Relaxed structures from a DFT study of gaseous GeCl3(OiPr); name: trichloro(isopropoxy)germane

They can include metastable forms and fragments. An ion may have rearranged or come apart. Learned potentials proposed many of the starting structures.

The neutral form of GeCl3(OiPr) (3 C, 3 Cl, 1 Ge, 7 H and 1 O atoms, singlet), relaxed in ωB97X-D3(BJ):
15
pbc="F F F"
Ge 0.405 2.011 -0.987
Cl -0.447 2.982 -2.648
Cl 0.178 3.204 0.752
Cl 2.485 1.727 -1.295
C 0.55 -1.666 -0.31
C 0.012 -0.378 0.292
C -1.186 -0.587 1.206
O -0.401 0.487 -0.795
H 1.413 -1.458 -0.96
H 0.869 -2.359 0.484
H -0.231 -2.156 -0.912
H 0.819 0.113 0.868
H -0.919 -1.248 2.045
H -2.013 -1.047 0.644
H -1.534 0.374 1.614

The cation of GeCl3(OiPr) (3 C, 3 Cl, 1 Ge, 7 H and 1 O atoms, charge +1, doublet), relaxed in ωB97X-D3(BJ):
15
pbc="F F F"
Ge 0.596 2.123 -0.988
Cl 0.252 1.772 -3.004
Cl -0.217 3.855 -0.201
Cl 2.548 1.712 -0.375
C 0.308 -1.366 -0.673
C -0.032 -0.271 0.528
C -1.078 -0.84 1.459
O -0.471 0.793 -0.174
H 1.1 -0.963 -1.316
H 0.649 -2.239 -0.099
H -0.623 -1.556 -1.221
H 0.972 -0.104 0.965
H -0.701 -1.758 1.93
H -2.014 -1.059 0.924
H -1.288 -0.098 2.246

The anion of GeCl3(OiPr) (3 C, 3 Cl, 1 Ge, 7 H and 1 O atoms, charge -1, doublet), relaxed in ωB97X-D3(BJ):
15
pbc="F F F"
Ge -0.607 1.683 -1.625
Cl -1.857 0.948 -3.458
Cl -0.336 3.174 0.221
Cl 1.513 1.551 -2.35
C 0.867 -1.462 -0.039
C 0.153 -0.165 0.334
C -0.606 -0.271 1.653
O -0.766 0.157 -0.701
H 1.404 -1.331 -0.991
H 1.592 -1.753 0.74
H 0.134 -2.276 -0.163
H 0.91 0.633 0.436
H 0.073 -0.537 2.481
H -1.389 -1.045 1.577
H -1.084 0.692 1.885
